Relaxed crystal structures

Mn2CrSbS6 (P-3m1), relaxed in r2SCAN+rVV10:
{"group": "P-3m1", "cell": {"a": 3.406, "c": 18.827}, "sites": [["Mn", "2d", "2/3", "1/3", 0.2848], ["Cr", "1a", 0, 0, 0], ["Sb", "1b", 0, 0, 0.5], ["S", "2d", "1/3", "-1/3", 0.216], ["S", "2c", 0, 1, 0.6428], ["S", "2d", "1/3", "2/3", 0.93]]}

Mn2CrSbS6 (Cm), relaxed in r2SCAN+rVV10:
{"group": "Cm", "cell": {"a": 6.023, "b": 10.669, "c": 6.492, "beta": 107.81}, "sites": [["Cr", "2a", 0, 0.5, 0], ["Mn", "4b", -0.0071, 0.1565, -0.0047], ["Sb", "2a", 0.9874, 0, 0.4957], ["S", "2a", 0.2419, 0, 0.2188], ["S", "2a", 0.7367, 0, 0.7549], ["S", "4b", 0.2435, 0.3391, 0.219], ["S", "4b", 0.7649, 0.3334, 0.795]]}

Mn2CrSbS6 (P-1), relaxed in r2SCAN+rVV10:
{"group": "P-1", "cell": {"a": 6.112, "b": 6.126, "c": 12.56, "alpha": 96.08, "beta": 93.09, "gamma": 119.81}, "sites": [["Mn", "2i", 0.0802, 0.5908, 0.7727], ["Cr", "2i", 0.4182, 0.2683, 0.7697], ["Mn", "2i", 0.7822, 0.9887, 0.9282], ["Sb", "2i", 0.6891, 0.8614, 0.5791], ["S", "2i", 0.1431, 0.9667, 0.8778], ["S", "2i", 0.7832, 0.3459, 0.8754], ["S", "2i", 0.4023, 0.5983, 0.8753], ["S", "2i", 0.338, 0.8855, 0.6572], ["S", "2i", 0.7184, 0.5192, 0.6564], ["S", "2i", 0.084, 0.2641, 0.657]]}

CrSbS3 (R-3), relaxed in r2SCAN+rVV10:
{"group": "R-3", "cell": {"a": 6.169, "c": 19.978}, "sites": [["Cr", "6c", 0, 0, 0.334], ["Sb", "6c", 0, 0, 0.1176], ["S", "18f", 0.373, 0.0013, 0.0695]]}

Mn2CrSbS6 (P1), relaxed in r2SCAN+rVV10:
{"group": "P1", "cell": {"a": 6.819, "b": 6.875, "c": 29.964, "alpha": 89.06, "beta": 88.13, "gamma": 60.62}, "sites": [["Mn", "1a", 0, 0, 0], ["Mn", "1a", 0.0013, 0.4886, 0.9999], ["Mn", "1a", 0.1886, 0.6594, 0.8794], ["Mn", "1a", 0.2115, 0.6532, 0.7246], ["Mn", "1a", 0.2528, 0.0394, 0.2964], ["Mn", "1a", 0.3966, 0.8234, 0.6036], ["Mn", "1a", 0.3986, 0.3149, 0.6037], ["Mn", "1a", 0.511, 0.4875, 1], ["Mn", "1a", 0.627, 0.2852, 0.3068], ["Mn", "1a", 0.8903, 0.8225, 0.6036], ["Mn", "1a", 0.8952, 0.3197, 0.6031], ["Mn", "1a", 0.938, 0.6347, 0.2981], ["Cr", "1a", 0.2003, 0.1561, 0.8016], ["Cr", "1a", 0.504, 0.991, 0.9965], ["Cr", "1a", 0.5477, 0.9883, 0.7023], ["Cr", "1a", 0.7, 0.1559, 0.8015], ["Cr", "1a", 0.7, 0.6563, 0.8016], ["Cr", "1a", 0.8519, 0.3247, 0.8997], ["Sb", "1a", 0.2614, 0.6644, 0.4117], ["Sb", "1a", 0.2792, 0.3405, 0.1915], ["Sb", "1a", 0.6033, 0.9773, 0.4113], ["Sb", "1a", 0.609, 0.6625, 0.1927], ["Sb", "1a", 0.916, 0.322, 0.4057], ["Sb", "1a", 0.9592, 0.9927, 0.1972], ["S", "1a", 0.0117, 0.0177, 0.8502], ["S", "1a", 0.0151, 0.4765, 0.8494], ["S", "1a", 0.0726, 0.9747, 0.5611], ["S", "1a", 0.075, 0.4902, 0.5615], ["S", "1a", 0.1632, 0.1688, 0.9531], ["S", "1a", 0.1775, 0.6591, 0.9573], ["S", "1a", 0.2224, 0.6526, 0.6466], ["S", "1a", 0.2355, 0.7236, 0.254], ["S", "1a", 0.2384, 0.144, 0.6505], ["S", "1a", 0.2553, 0.347, 0.3396], ["S", "1a", 0.285, 0.0178, 0.1486], ["S", "1a", 0.3078, 0.9452, 0.4579], ["S", "1a", 0.3324, 0.3212, 0.0409], ["S", "1a", 0.3345, 0.8219, 0.0406], ["S", "1a", 0.3847, 0.8362, 0.754], ["S", "1a", 0.3881, 0.2954, 0.7532], ["S", "1a", 0.5274, 0.9877, 0.8455], ["S", "1a", 0.5522, 0.4752, 0.8496], ["S", "1a", 0.5558, 0.4966, 0.5614], ["S", "1a", 0.5678, 0.9879, 0.5602], ["S", "1a", 0.573, 0.3772, 0.1453], ["S", "1a", 0.5901, 0.3084, 0.4537], ["S", "1a", 0.6326, 0.9704, 0.2624], ["S", "1a", 0.6428, 0.602, 0.3494], ["S", "1a", 0.6823, 0.1673, 0.9532], ["S", "1a", 0.6857, 0.6439, 0.9531], ["S", "1a", 0.7111, 0.6724, 0.6508], ["S", "1a", 0.716, 0.1444, 0.6502], ["S", "1a", 0.8272, 0.8271, 0.0406], ["S", "1a", 0.8319, 0.327, 0.044], ["S", "1a", 0.848, 0.8373, 0.7537], ["S", "1a", 0.8728, 0.3246, 0.7579], ["S", "1a", 0.9044, 0.3256, 0.2528], ["S", "1a", 0.9177, 0.7015, 0.4572], ["S", "1a", 0.9629, 0.6377, 0.1484], ["S", "1a", 0.9714, 0.0108, 0.351]]}

Mn2CrSbS6 (C2/c), relaxed in r2SCAN+rVV10:
{"group": "C2/c", "cell": {"a": 10.212, "b": 10.196, "c": 16.453, "beta": 106.64}, "sites": [["Cr", "4c", 0.25, 0.25, 0], ["Cr", "4b", 0, 0.5, 0], ["Mn", "8f", 0.8336, 0.8698, 0.4158], ["Mn", "8f", 0.0817, 0.7423, 0.6596], ["Sb", "8f", 0.8196, 0.0003, 0.6635], ["S", "8f", 0.0117, 0.7374, 0.4981], ["S", "8f", 0.7374, 0.012, 0.4996], ["S", "8f", 0.8098, 0.7506, 0.1531], ["S", "8f", 0.5688, 0.9902, 0.1528], ["S", "8f", 0.1484, 0.7447, 0.827], ["S", "8f", 0.9139, 0.9803, 0.833]]}

Mn2CrSbS6 (Imma), relaxed in r2SCAN+rVV10:
{"group": "Imma", "cell": {"a": 22.059, "b": 7.204, "c": 10.183}, "sites": [["Sb", "8i", 0.0837, 0.25, 0.7449], ["Mn", "4a", 0, 0, 0], ["Mn", "4d", 0.25, 0.25, 0.75], ["Cr", "8f", 0.3321, 0, 0], ["Mn", "8i", 0.3315, 0.25, 0.3787], ["S", "8h", 0, 1.0035, 0.23], ["S", "16j", 0.3312, 0.9938, 0.2366], ["S", "8i", 0.094, 0.25, 0.4999], ["S", "8i", 0.4234, 0.25, 0.5003], ["S", "8i", 0.2427, 0.25, 0.5061]]}

Mn2CrSbS6 (I212121), relaxed in r2SCAN+rVV10:
{"group": "I2_12_12_1", "cell": {"a": 21.983, "b": 7.213, "c": 10.148}, "sites": [["Mn", "4a", -0.0013, 0, 0.25], ["Sb", "4a", 0.3393, 0, 0.25], ["Cr", "8d", 0.0806, 0.2545, 0.0057], ["Sb", "4b", 0.25, 0.2912, 0], ["Mn", "4c", 0, 0.25, 0.6261], ["Mn", "8d", 0.3336, 0.2443, 0.6388], ["S", "8d", 0.0001, 0.9788, 0.485], ["S", "8d", 0.3412, 0.977, 0.5019], ["S", "8d", 0.6579, 0.9931, 0.5053], ["S", "8d", 0.0834, 0.2554, 0.7703], ["S", "8d", 0.4253, 0.2462, 0.7586], ["S", "8d", 0.7599, 0.2391, 0.744]]}

Mn2CrSbS6 (I212121), relaxed in r2SCAN+rVV10:
{"group": "I2_12_12_1", "cell": {"a": 21.791, "b": 7.312, "c": 10.254}, "sites": [["Mn", "4a", 0.0003, 0, 0.25], ["Sb", "4a", 0.3488, 0, 0.25], ["Cr", "8d", 0.0776, 0.2522, 0.0084], ["Sb", "4b", 0.25, 0.2637, 0], ["Mn", "4a", 0.6557, 0, 0.25], ["Mn", "8d", 0.3343, 0.2514, 0.6331], ["S", "8d", 0.0004, 0.976, 0.48], ["S", "8d", 0.343, 0.9824, 0.507], ["S", "8d", 0.6584, 0.9866, 0.4997], ["S", "8d", 0.0782, 0.2625, 0.7726], ["S", "8d", 0.4259, 0.2514, 0.7561], ["S", "8d", 0.7601, 0.2348, 0.7428]]}

Mn2CrSbS6 (C2/m), relaxed in r2SCAN+rVV10:
{"group": "C2/m", "cell": {"a": 36.719, "b": 3.525, "c": 6.237, "beta": 100.46}, "sites": [["Mn", "2a", 0, 0, 0], ["Mn", "2d", 0, 0.5, 0.5], ["Mn", "4i", 0.0827, 0.5, 0.9418], ["Cr", "4i", 0.1517, 0, 0.8419], ["Sb", "4i", 0.2279, 0.5, 0.701], ["S", "4i", 0.803, 0.5, 0.9841], ["S", "4i", 0.8823, 0, 0.875], ["S", "4i", 0.9626, 0.5, 0.812], ["S", "4i", 0.0373, 0, 0.7255], ["S", "4i", 0.1158, 0.5, 0.6609], ["S", "4i", 0.1847, 0, 0.5266]]}

Mn2CrSbS6 (C2/c), relaxed in r2SCAN+rVV10:
{"group": "C2/c", "cell": {"a": 10.137, "b": 10.547, "c": 15.854, "beta": 106.57}, "sites": [["Mn", "4a", 0, 0, 0], ["Mn", "4c", 0.25, 0.25, 0], ["Mn", "8f", 0.1671, 0.366, 0.5856], ["Cr", "8f", 0.0839, 0.246, 0.1617], ["Sb", "8f", 0.1795, 0.496, 0.8363], ["S", "8f", 0.0191, 0.2471, 0.0036], ["S", "8f", 0.0707, 0.0197, 0.1572], ["S", "8f", 0.085, 0.4779, 0.1635], ["S", "8f", 0.1487, 0.2519, 0.3222], ["S", "8f", 0.1822, 0.2548, 0.8412], ["S", "8f", 0.2309, 0.0009, 0.9955]]}

Mn2CrSbS6 (C2/c), relaxed in r2SCAN+rVV10:
{"group": "I2/a", "cell": {"a": 7.224, "b": 10.183, "c": 22.047, "beta": 91.32}, "sites": [["Sb", "8f", 0.2432, 0.7456, 0.0835], ["Mn", "4a", 0, 0, 0], ["Mn", "4c", 0.25, 0.75, 0.25], ["Cr", "8f", 0.0045, 0.0009, 0.3324], ["Mn", "8f", 0.2559, 0.3779, 0.3309], ["S", "8f", 0.002, 0.2321, 0.0025], ["S", "8f", 0.9973, 0.2373, 0.3325], ["S", "8f", 0.5115, 0.2357, 0.3306], ["S", "8f", 0.2416, 0.5008, 0.0938], ["S", "8f", 0.2665, 0.5017, 0.4222], ["S", "8f", 0.25, 0.5058, 0.2423]]}

Mn2CrSbS6 (Cc), relaxed in r2SCAN+rVV10:
{"group": "Cc", "cell": {"a": 10.216, "b": 10.179, "c": 16.478, "beta": 108.27}, "sites": [["Sb", "4a", 0.25, 0.2397, 0], ["Cr", "4a", -0.0031, 0.4948, 0.001], ["Mn", "4a", 0.8317, 0.8754, 0.4122], ["Mn", "4a", 0.1625, 0.1264, 0.589], ["Cr", "4a", 0.0823, 0.7442, 0.666], ["Mn", "4a", 0.9163, 0.2698, 0.3357], ["Sb", "4a", 0.826, 0, 0.6707], ["Mn", "4a", 0.1788, 1.0065, 0.3351], ["S", "4a", 0.0005, 0.7409, 0.5108], ["S", "4a", 0.9994, 0.2706, 0.4997], ["S", "4a", 0.7321, -0.0002, 0.5003], ["S", "4a", 0.262, 1.0098, 0.4985], ["S", "4a", 0.8139, 0.7489, 0.1691], ["S", "4a", 0.1823, 0.2269, 0.8352], ["S", "4a", 0.5736, 0.988, 0.1566], ["S", "4a", 0.4151, -0.0022, 0.8475], ["S", "4a", 0.151, 0.7524, 0.8225], ["S", "4a", 0.852, 0.253, 0.1736], ["S", "4a", 0.9325, 0.9791, 0.8356], ["S", "4a", 0.0796, 0.0207, 0.1709]]}

Mn2InCrS6 (C2/m), relaxed in r2SCAN+rVV10:
{"group": "C2/m", "cell": {"a": 5.946, "b": 10.649, "c": 6.436, "beta": 108.57}, "sites": [["Mn", "4g", 0, 0.158, 0], ["In", "2c", 0, 0, 0.5], ["Cr", "2b", 0, 0.5, 0], ["S", "4i", 0.2526, 0, 0.2317], ["S", "8j", 0.2469, 0.3375, 0.2169]]}

Mn2InCrS6 (C2/c), relaxed in r2SCAN+rVV10:
{"group": "C2/c", "cell": {"a": 10.211, "b": 10.164, "c": 15.977, "beta": 106.54}, "sites": [["Mn", "4a", 0, 0, 0], ["Mn", "4c", 0.25, 0.25, 0], ["Mn", "8f", 0.1699, 0.37, 0.5851], ["Cr", "8f", 0.0789, 0.2412, 0.1607], ["In", "8f", 0.1795, 0.4956, 0.8272], ["S", "8f", 0.0105, 0.2363, 0.0035], ["S", "8f", 0.0647, 0.0084, 0.1541], ["S", "8f", 0.0713, 0.4825, 0.1611], ["S", "8f", 0.1508, 0.2485, 0.3205], ["S", "8f", 0.1915, 0.2465, 0.8469], ["S", "8f", 0.234, 0.011, 0.9995]]}

Mn2CrSbS6 (C2/c), relaxed in r2SCAN+U+rVV10:
{"group": "C2/c", "cell": {"a": 10.38, "b": 10.329, "c": 16.117, "beta": 107.94}, "sites": [["Mn", "4a", 0, 0, 0], ["Mn", "4c", 0.25, 0.25, 0], ["Mn", "8f", 0.1619, 0.3639, 0.583], ["Cr", "8f", 0.0856, 0.2416, 0.1652], ["Sb", "8f", 0.1804, 0.4952, 0.8354], ["S", "8f", 0.0144, 0.2372, 0.0077], ["S", "8f", 0.0849, 0.0092, 0.1689], ["S", "8f", 0.0777, 0.4791, 0.1668], ["S", "8f", 0.1463, 0.2537, 0.3243], ["S", "8f", 0.1804, 0.2574, 0.8302], ["S", "8f", 0.2444, 0.0036, 1.0004]]}

Mn2CrSbS6 (C2/m), relaxed in r2SCAN+U+rVV10:
{"group": "C2/m", "cell": {"a": 6.104, "b": 10.869, "c": 6.442, "beta": 108.51}, "sites": [["Mn", "4g", 0, 0.3408, 0], ["Cr", "2a", 0, 0, 0], ["Sb", "2d", 0, 0.5, 0.5], ["S", "4i", 0.2477, 0, 0.7659], ["S", "8j", 0.2402, 0.1607, 0.2163]]}

Mn2CrSbS6 (Cm), relaxed in r2SCAN+rVV10:
{"group": "Cm", "cell": {"a": 19.155, "b": 3.564, "c": 6.056, "beta": 108.09}, "sites": [["Mn", "2a", 0, 0, 0], ["Mn", "2a", 0.1604, 0, 0.5071], ["Cr", "2a", 0.4977, 0, 0.4998], ["Sb", "2a", 0.8143, 0, 0.4786], ["S", "2a", 0.0721, 0, 0.7297], ["S", "2a", 0.236, 0, 0.2312], ["S", "2a", 0.4276, 0, 0.7625], ["S", "2a", 0.5772, 0, 0.2569], ["S", "2a", 0.7345, 0, 0.7344], ["S", "2a", 0.9281, 0, 0.2639]]}

Mn2CrSbS6 (Cm), relaxed in r2SCAN+rVV10:
{"group": "Cm", "cell": {"a": 20.373, "b": 3.545, "c": 5.983, "beta": 110.82}, "sites": [["Cr", "2a", 0, 0, 0], ["Mn", "2a", 0.1625, 0, 0.558], ["Mn", "2a", 0.4957, 0, 0.4919], ["Sb", "2a", 0.7959, 0, 0.4536], ["S", "2a", 0.0658, 0, 0.7301], ["S", "2a", 0.213, 0, 0.2241], ["S", "2a", 0.4328, 0, 0.7534], ["S", "2a", 0.5693, 0, 0.2625], ["S", "2a", 0.7455, 0, 0.7681], ["S", "2a", 0.9312, 0, 0.2473]]}

Mn2CrSbS6 (Cm), relaxed in r2SCAN+U+rVV10:
{"group": "Cm", "cell": {"a": 19.173, "b": 3.593, "c": 6.12, "beta": 108.44}, "sites": [["Mn", "2a", 0, 0, 0], ["Mn", "2a", 0.1624, 0, 0.5096], ["Cr", "2a", 0.4978, 0, 0.5009], ["Sb", "2a", 0.8163, 0, 0.4767], ["S", "2a", 0.0724, 0, 0.7292], ["S", "2a", 0.238, 0, 0.2317], ["S", "2a", 0.4256, 0, 0.7555], ["S", "2a", 0.5774, 0, 0.2609], ["S", "2a", 0.7389, 0, 0.7361], ["S", "2a", 0.9275, 0, 0.2674]]}
